Relaxed point defects in Mg3CdTe4 (P-43m)

Each is one defect in a periodic cell, named by the atoms that it adds and removes. Nearby atoms may have rearranged, and its site needn't be the most stable one. Unless it was free, the lattice is the bulk crystal's, which may come from another functional.

Li in place of one Mg atom (Cd6LiMg17Te24, charge +1), loosely relaxed in r2SCAN+rVV10:
48
Lattice="6.4582 -6.4582 6.4582 6.4582 -6.4582 -6.4582 6.4582 12.9163 0" pbc="T T T"
Te 11.229 4.801 -4.762
Te 8.128 1.565 -4.734
Te 8.261 -4.236 -4.248
Mg 9.855 -0.099 -3.353
Li 5.897 -3.181 -3.186
Mg 12.891 3.199 -3.2
Mg 9.642 6.51 -3.215
Mg 9.721 -6.381 -3.026
Te 8.304 -2.221 -2.221
Te 11.233 -11.171 -1.663
Te 8.1 4.782 -1.699
Te 11.55 -4.888 -1.619
Te 14.643 -1.622 -1.59
Te 11.264 1.565 -1.633
Te 4.723 1.658 -1.645
Te 14.472 4.865 -1.643
Te 11.17 8.068 -1.571
Mg 9.813 -3.403 -0.094
Mg 9.716 3.248 -0.057
Cd 6.591 6.537 -0.117
Cd 12.927 -0.036 -0.001
Mg 16.063 3.309 0.013
Cd 12.825 6.471 0.004
Mg 9.645 9.68 0.012
Cd 12.99 -6.56 0.119
Mg 16.125 -3.303 0.052
Mg 3.335 3.377 0.081
Cd 6.08 0.355 0.361
Te 11.157 -8.021 1.612
Te 8.029 -4.747 1.559
Te 11.259 -1.702 1.57
Te 8.206 1.582 1.603
Te 14.526 1.636 1.608
Te 5.106 4.849 1.571
Te 4.709 -1.608 1.712
Te 11.252 4.809 1.657
Te 8.075 8.131 1.656
Mg 9.582 -6.398 3.142
Mg 12.901 -3.255 3.212
Mg 6.493 -3.169 3.226
Mg 9.745 -0.08 3.244
Mg 6.633 3.237 3.238
Mg 12.912 3.214 3.207
Mg 9.677 6.491 3.203
Te 8.09 -8.065 4.813
Te 11.275 1.636 4.811
Te 8.137 -1.66 4.859
Cd 12.483 6.136 6.112

Li in place of one Mg atom (Cd12LiMg35Te48, charge -1), relaxed in r2SCAN+rVV10:
96
Lattice="6.4582 12.9163 6.4582 6.4582 6.4582 -12.9163 -6.4582 12.9163 -6.4582" pbc="T T T"
Te 1.621 21.045 -17.703
Mg 3.233 12.918 -16.136
Mg 0.002 16.162 -16.144
Te 4.813 21.008 -14.555
Te 1.635 17.747 -14.545
Cd -0.045 19.419 -12.962
Mg 3.261 9.719 -12.889
Cd 0.01 12.924 -12.916
Cd 6.415 12.878 -12.877
Mg 3.224 16.145 -12.923
Cd 6.448 19.381 -12.923
Mg 3.199 22.633 -12.944
Cd 6.45 25.84 -12.914
Te 1.638 14.555 -11.275
Te -1.625 17.745 -11.284
Te 4.827 17.734 -11.28
Te 1.637 21.003 -11.29
Te 4.827 24.189 -11.282
Te 4.845 11.246 -11.248
Mg 3.262 6.481 -9.654
Mg 0.016 9.691 -9.685
Li 6.461 9.69 -9.688
Mg -3.227 12.915 -9.679
Mg 3.259 12.886 -9.721
Mg 9.66 12.888 -9.656
Mg -0.002 16.146 -9.691
Mg 6.459 16.126 -9.688
Mg 3.223 19.372 -9.697
Mg 9.693 19.372 -9.678
Mg 6.461 22.604 -9.686
Mg 3.233 25.833 -9.696
Te 4.84 8.133 -8.133
Te 8.076 11.246 -8.129
Te 1.642 11.288 -8.088
Te 4.821 14.542 -8.091
Te -1.634 14.557 -8.096
Te 1.635 17.74 -8.09
Te 8.089 17.734 -8.092
Te 4.82 21.005 -8.096
Te 11.28 21.006 -8.089
Te 1.634 24.197 -8.099
Te 8.093 24.193 -8.094
Te 4.823 27.47 -8.095
Mg 3.235 3.238 -6.455
Cd 0.012 6.466 -6.456
Mg -3.229 9.695 -6.456
Mg 3.257 9.656 -6.486
Cd -0.003 12.914 -6.464
Cd 6.505 12.878 -6.501
Mg 3.233 16.135 -6.465
Mg 9.693 16.145 -6.45
Cd -0.01 19.37 -6.456
Cd 6.469 19.383 -6.451
Mg 3.232 22.606 -6.46
Cd -6.415 12.961 -6.414
Mg -3.261 16.113 -6.435
Te 1.639 8.099 -4.818
Te -1.631 11.281 -4.82
Te 4.825 11.286 -4.837
Te 1.633 14.553 -4.821
Te 8.09 14.551 -4.822
Te -1.643 17.739 -4.827
Te 4.821 17.74 -4.826
Te 11.283 17.746 -4.827
Te 1.638 21.009 -4.826
Te 8.104 21.009 -4.82
Te 4.827 24.199 -4.825
Mg 6.458 9.686 -3.251
Mg -3.261 12.937 -3.262
Mg 0.002 3.231 -3.212
Mg 3.226 6.449 -3.231
Mg -0.002 9.686 -3.228
Mg 3.232 12.906 -3.24
Mg -0.015 16.144 -3.231
Mg 6.462 16.145 -3.23
Mg 3.23 19.373 -3.227
Mg 0.006 22.607 -3.225
Te 1.635 4.829 -1.628
Te -1.63 8.095 -1.634
Te 4.826 8.097 -1.643
Te 1.638 11.282 -1.631
Te 4.819 14.55 -1.637
Te 1.63 17.739 -1.634
Te 8.09 17.738 -1.635
Te -1.635 21.015 -1.643
Te 4.824 21.013 -1.637
Te 1.632 24.2 -1.633
Mg 3.225 9.677 0.003
Cd 6.463 12.921 0
Mg 3.23 16.148 0.003
Te 1.639 8.085 1.633
Te 4.827 11.281 1.63
Te 1.639 14.547 1.636
Te 8.096 14.554 1.637
Te 4.828 17.743 1.635
Te 1.638 21.01 1.639
